Crystal record: AgZnAlSe3 (Cm)

This crystal was derived from AgZnGaSe3 (Cm; itself a constructed crystal) by replacing Ga by Al.

How was it computed?
HSE06: hybrid DFT (our DFT code), gave the structure
r2SCAN: meta-GGA DFT (our DFT code), relaxed for itself
MACE-MPA-0: machine-learned potential, relaxed for itself

Computing times, on virtual CPUs of a shared AMD EPYC server
Method | k-points | One run
HSE06 (our DFT code) | 4×3×4 | 1.7 min on 1 CPU
r2SCAN (our DFT code) | 10×8×10 | 3.7 min on 2 CPUs
r2SCAN+D3(BJ) (our DFT code) | 10×8×10 | 1.9 min on 2 CPUs
MACE-MPA-0 | n/a | under 1 s on 1 CPU
One run is the wall time to compute the 6-atom cell from scratch, at fixed geometry with those k-points, plus any analysis of its bands, orbitals and charges, which differs between methods. Semilocal runs correct the energies, forces and stresses of HSE06 (our DFT code) for a coarse k-mesh, and a single run's time leaves them out.

The HSE06 k-mesh is coarse, which can put its gap about 0.05 eV off.

What does the calculation predict?
Property | Method and value
Band gap (eV) | HSE06 gives 1.62, r2SCAN gives 1.15
Formation energy (eV/atom) | HSE06 gives −0.780, r2SCAN gives −0.754, MACE-MPA-0 gives −0.639
Volume per atom (Å³) | HSE06 gives 24.29, r2SCAN gives 24.02, MACE-MPA-0 gives 24.87
Bulk modulus (GPa) | MACE-MPA-0 gives 52
Harmonic-mean electron mass (m_e) | r2SCAN gives 0.147
Harmonic-mean hole mass (m_e) | r2SCAN gives 0.93

In HSE06 the gap is indirect. Local-orbital LDA in the program CP2K disagrees on the band gap, giving 0.48 eV. PBEsol in our DFT code disagrees on the band gap, giving 0.53 eV.

What is known of its stability?
At 0 K, HSE06 finds no imaginary vibration at the zone centre.

Where are the atoms?
data_AgZnAlSe3
_symmetry_space_group_name_H-M 'Cm'
_symmetry_Int_Tables_number 8
_cell_length_a 13.599
_cell_length_b 4.012
_cell_length_c 5.939
_cell_angle_alpha 90
_cell_angle_beta 115.89
_cell_angle_gamma 90
loop_
_atom_site_label
_atom_site_fract_x
_atom_site_fract_y
_atom_site_fract_z
Zn1 0.3328 0 0.3247
Al1 0.6643 0 0.6732
Se1 0.1763 0 0.4464
Se2 0.5 0 0.7113
Se3 0.8197 0 0.0731
Ag1 0.0004 0 0.0036

Al has 4 Se at 2.34 to 2.46 Å; Zn has 4 Se at 2.43 to 2.53 Å; Ag has 4 Se at 2.65 to 2.67 Å.